Relaxed point defects in GaSi3C3N (Pm)

Each is one defect in a periodic cell, named by the atoms that it adds and removes. Nearby atoms may have rearranged, and its site needn't be the most stable one. Unless it was free, the lattice is the bulk crystal's, which may come from another functional.

One interstitial Li atom (C24Ga8LiN8Si24), relaxed in r2SCAN with the lattice free:
65
Lattice="-5.0652 -6.2038 -5.3667 5.0652 -6.2038 5.3667 -5.1175 6.2038 5.3717" pbc="T T T"
C -3.232 -7.754 -2.684
Si -5.142 -4.656 -2.679
C -3.241 -4.68 -2.695
C -5.775 -3.102 -1.876
Si -2.57 -6.211 -1.784
Si -2.617 -3.161 -1.825
Li -1.376 -1.551 -0.819
Ga -5.08 -6.199 -0.017
C -3.075 -6.202 0.031
Ga -5.087 -3.1 -0.003
C -3.068 -3.088 0.029
C -8.139 0.004 0.03
C -3.068 -0.013 0.029
Si -2.538 -7.754 0.922
Si -2.545 -4.651 0.927
Si -7.629 -1.551 0.936
N -0.731 -10.843 1.019
N -0.727 -7.754 1.017
N -5.811 -4.659 1.024
N -0.731 -4.666 1.019
N -5.818 -1.551 1.024
Si -2.612 -1.551 1.02
N -0.748 -1.551 1.001
C -3.239 -7.754 2.683
Si -0.064 -7.754 2.686
C 1.844 -7.754 2.689
Si -5.154 -4.652 2.693
C -3.253 -4.651 2.691
Si -0.077 -4.649 2.688
C 1.824 -4.625 2.672
Si -5.177 -1.551 2.701
C -3.28 -1.551 2.737
Si -0.072 -1.551 2.674
Si -5.154 1.551 2.693
C -3.253 1.55 2.691
C -0.709 -6.203 3.491
Si 2.448 -6.145 3.542
C -5.815 -3.106 3.496
C -0.723 -3.098 3.483
C -5.815 0.005 3.496
C -0.723 -0.004 3.483
C -5.814 3.111 3.496
Si -2.583 -6.199 3.575
Si -2.594 -3.107 3.597
Si 2.495 -3.094 3.582
Si -2.594 0.006 3.597
Si -2.583 3.098 3.575
Ga -0.015 -3.106 5.35
Ga -0.022 -6.205 5.363
Ga -5.048 -6.126 5.39
Ga -5.11 -3.091 5.364
C -3.101 -3.104 5.409
C 1.99 -3.103 5.398
Ga -5.11 -0.01 5.364
C -3.101 0.003 5.409
Ga -5.048 3.024 5.39
C -3.074 3.099 5.397
Si 2.52 -4.654 6.294
Si -2.555 -4.649 6.295
Si -2.565 -1.551 6.295
Si -2.555 1.548 6.295
N -0.746 -4.646 6.39
N -0.75 -1.551 6.367
Si -0.054 -1.551 8.001
C -0.749 -0.008 8.862
